Relaxed crystal structures

Sr7Cu8VO16 (Imm2), relaxed in r2SCAN+U:
{"group": "Imm2", "cell": {"a": 7.762, "b": 7.871, "c": 13.504}, "sites": [["Sr", "2a", 0, 0, 0], ["Sr", "2a", 0, 0, 0.2447], ["Sr", "2a", 0, 0, 0.4919], ["Sr", "2a", 0, 0, 0.7465], ["Sr", "2b", 0, 0.5, 0.0006], ["Sr", "2b", 0, 0.5, 0.255], ["Sr", "2b", 0, 0.5, 0.7497], ["Cu", "8e", 0.2452, 0.2529, 0.3806], ["Cu", "8e", 0.2486, 0.2516, 0.6153], ["V", "2b", 0, 0.5, 0.5134], ["O", "4c", 0.2374, 0, 0.6286], ["O", "4c", 0.2598, 0, 0.3744], ["O", "4c", 0.2625, 0, 0.1183], ["O", "4c", 0.2934, 0, 0.9086], ["O", "4d", 0, 0.2316, 0.8673], ["O", "4d", 0, 0.2373, 0.3652], ["O", "4d", 0, 0.2531, 0.1209], ["O", "4d", 0, 0.2801, 0.5905]]}

Sr7Cu8TiO16 (I4/mmm), relaxed in r2SCAN+U:
{"group": "I4/mmm", "cell": {"a": 7.827, "c": 13.357}, "sites": [["Sr", "2a", 0, 0, 0], ["Sr", "4c", 0, 0.5, 0], ["Sr", "4d", 0, 0.5, 0.25], ["Sr", "4e", 0, 0, 0.2522], ["Cu", "16m", 0.2479, 0.2479, 0.3816], ["Ti", "2b", 0, 0, 0.5], ["O", "16n", 0, 0.2305, 0.3918], ["O", "16n", 0, 0.2547, 0.1282]]}

Sr7Cu8PdO16 (C2/m), relaxed in r2SCAN+U:
{"group": "C2/m", "cell": {"a": 15.471, "b": 7.747, "c": 7.875, "beta": 118.44}, "sites": [["Sr", "2a", 0, 0, 0], ["Sr", "2b", 0, 0.5, 0], ["Sr", "2c", 0, 0, 0.5], ["Sr", "4i", 0.2488, 0, 0.746], ["Sr", "4i", 0.2541, 0, 0.2528], ["Cu", "8j", 0.1188, 0.2513, 0.3744], ["Cu", "8j", 0.1236, 0.2531, 0.8774], ["Pd", "2d", 0, 0.5, 0.5], ["O", "4i", 0.122, 0, 0.8681], ["O", "4i", 0.1275, 0, 0.3844], ["O", "4i", 0.3606, 0, 0.0935], ["O", "4i", 0.3905, 0, 0.6307], ["O", "8j", 0.1163, 0.2634, 0.6223], ["O", "8j", 0.1261, 0.2486, 0.1321]]}

Sr7Cu8PdO16 (C2/m), relaxed in HSE06:
{"group": "C2/m", "cell": {"a": 15.478, "b": 7.734, "c": 7.878, "beta": 118.24}, "sites": [["Sr", "2a", 0, 0, 0], ["Sr", "2b", 0, 0.5, 0], ["Sr", "2c", 0, 0, 0.5], ["Sr", "4i", 0.2488, 0, 0.747], ["Sr", "4i", 0.2541, 0, 0.253], ["Cu", "8j", 0.1188, 0.2515, 0.3751], ["Cu", "8j", 0.124, 0.2532, 0.8783], ["Pd", "2d", 0, 0.5, 0.5], ["O", "4i", 0.1211, 0, 0.8676], ["O", "4i", 0.1286, 0, 0.3868], ["O", "4i", 0.3594, 0, 0.0923], ["O", "4i", 0.3927, 0, 0.6321], ["O", "8j", 0.1163, 0.264, 0.6228], ["O", "8j", 0.126, 0.2485, 0.1327]]}

Sr7Cu8CoO16 (Cm), relaxed in r2SCAN+U:
{"group": "Cm", "cell": {"a": 15.54, "b": 7.81, "c": 7.796, "beta": 118.98}, "sites": [["Sr", "2a", 0, 0, 0], ["Sr", "2a", 0.0035, 0, 0.4996], ["Sr", "2a", 0.2478, 0, 0.2433], ["Sr", "2a", 0.2528, 0, 0.7501], ["Sr", "2a", 0.5001, 0, 0.5019], ["Sr", "2a", 0.5106, 0, 0.0097], ["Sr", "2a", 0.7509, 0, 0.7522], ["Cu", "4b", 0.1275, 0.2526, 0.8732], ["Cu", "4b", 0.1351, 0.2531, 0.3731], ["Cu", "4b", 0.3702, 0.2515, 0.1243], ["Cu", "4b", 0.3735, 0.2504, 0.6267], ["Co", "2a", 0.7797, 0, 0.3021], ["O", "2a", 0.1274, 0, 0.3773], ["O", "2a", 0.1281, 0, 0.8675], ["O", "2a", 0.3773, 0, 0.6211], ["O", "2a", 0.3812, 0, 0.139], ["O", "2a", 0.6216, 0, 0.8656], ["O", "2a", 0.6622, 0, 0.3755], ["O", "2a", 0.8652, 0, 0.1295], ["O", "2a", 0.8795, 0, 0.6278], ["O", "4b", 0.1212, 0.2409, 0.1141], ["O", "4b", 0.1235, 0.2584, 0.6133], ["O", "4b", 0.3615, 0.2671, 0.3664], ["O", "4b", 0.3746, 0.2489, 0.8783]]}

Sr7Cu8MgO16 (C2/m), relaxed in r2SCAN+U:
{"group": "C2/m", "cell": {"a": 11.041, "b": 11.043, "c": 8.658, "beta": 128.98}, "sites": [["Sr", "2a", 0, 0, 0], ["Sr", "4e", 0.25, 0.25, 0], ["Sr", "4h", 0, 0.2495, 0.5], ["Sr", "4i", 0.2546, 0, 0.5088], ["Cu", "4i", 0.1276, 0, 0.7557], ["Cu", "4i", 0.3726, 0, 0.2372], ["Cu", "8j", 0.1225, 0.2518, 0.2408], ["Mg", "2b", 0, 0.5, 0], ["O", "8j", 0.0019, 0.1267, 0.2525], ["O", "8j", 0.0066, 0.3811, 0.7807], ["O", "8j", 0.2444, 0.3783, 0.2408], ["O", "8j", 0.2446, 0.3746, 0.7449]]}

Sr7Cu8MgO16 (C2/m), relaxed in HSEsol:
{"group": "C2/m", "cell": {"a": 15.363, "b": 7.72, "c": 7.723, "beta": 119.85}, "sites": [["Sr", "2a", 0, 0, 0], ["Sr", "2b", 0, 0.5, 0], ["Sr", "2c", 0, 0, 0.5], ["Sr", "4i", 0.2499, 0, 0.7503], ["Sr", "4i", 0.2543, 0, 0.2545], ["Cu", "8j", 0.12, 0.2518, 0.3732], ["Cu", "8j", 0.1213, 0.2517, 0.8711], ["Mg", "2d", 0, 0.5, 0.5], ["O", "4i", 0.1264, 0, 0.8752], ["O", "4i", 0.1273, 0, 0.38], ["O", "4i", 0.3806, 0, 0.1358], ["O", "4i", 0.3882, 0, 0.6257], ["O", "8j", 0.1156, 0.2589, 0.6174], ["O", "8j", 0.1268, 0.252, 0.1286]]}

Sr7Cu8MnO16 (I-4m2), relaxed in r2SCAN+U:
{"group": "I-4m2", "cell": {"a": 7.809, "c": 13.555}, "sites": [["Sr", "2a", 0, 0, 0], ["Sr", "2b", 0, 0, 0.5], ["Sr", "2c", 0, 0.5, 0.25], ["Sr", "4e", 0, 0, 0.2483], ["Sr", "4f", 0, 0.5, 0.5038], ["Cu", "16j", 0.2478, 0.2512, 0.8707], ["Mn", "2d", 0, 0.5, 0.75], ["O", "8i", 0.2408, 0, 0.621], ["O", "8i", 0.2457, 0, 0.1236], ["O", "8i", 0.2554, 0, 0.8735], ["O", "8i", 0.2695, 0, 0.3582]]}

Sr7YCu8O16 (I4/mmm), relaxed in r2SCAN+U:
{"group": "I4/mmm", "cell": {"a": 7.868, "c": 13.481}, "sites": [["Sr", "2a", 0, 0, 0], ["Sr", "4c", 0, 0.5, 0], ["Sr", "4d", 0, 0.5, 0.25], ["Sr", "4e", 0, 0, 0.2497], ["Y", "2b", 0, 0, 0.5], ["Cu", "16m", 0.2497, 0.2497, 0.3783], ["O", "16n", 0, 0.2393, 0.3853], ["O", "16n", 0, 0.2526, 0.1274]]}
